Relaxed structures from a DFT study of gaseous Fe(CO)5; name: pentacarbonyliron

They can include metastable forms and fragments. An ion may have rearranged or come apart. Learned potentials proposed many of the starting structures.

The neutral form of Fe(CO)5 (5 C, 1 Fe and 5 O atoms, singlet), relaxed in ωB97X-D3(BJ):
11
pbc="F F F"
Fe 0 0 -0.001
C -1.28 -1.212 -0.432
O -2.081 -1.969 -0.7
C 0.814 -0.296 -1.584
O 1.328 -0.483 -2.582
C 1.28 1.212 0.431
O 2.08 1.97 0.7
C -1.262 1.283 0.141
O -2.057 2.093 0.231
C 0.448 -0.987 1.442
O 0.73 -1.609 2.353

The cation of Fe(CO)5 (5 C, 1 Fe and 5 O atoms, charge +1, doublet), relaxed in ωB97X-D3(BJ):
11
pbc="F F F"
Fe -0.121 0.047 0.237
C -1.544 -1.176 -0.025
O -2.381 -1.904 -0.188
C 0.747 -0.279 -1.466
O 1.249 -0.467 -2.452
C 1.123 1.334 0.856
O 1.864 2.094 1.215
C -1.237 1.448 -0.376
O -1.894 2.277 -0.749
C 0.818 -1.29 1.195
O 1.378 -2.085 1.753

The anion of Fe(CO)5 (5 C, 1 Fe and 5 O atoms, charge -1, doublet), relaxed in ωB97X-D3(BJ):
11
pbc="F F F"
Fe -0.154 0.002 -0.02
C -1.304 -1.293 -0.438
O -2.035 -2.143 -0.709
C 0.809 -0.206 -1.494
O 1.42 -0.391 -2.458
C 1.323 1.465 0.471
O 2.477 1.397 0.603
C -1.43 1.274 0.067
O -2.272 2.06 0.116
C 0.408 -0.798 1.458
O 0.757 -1.366 2.403
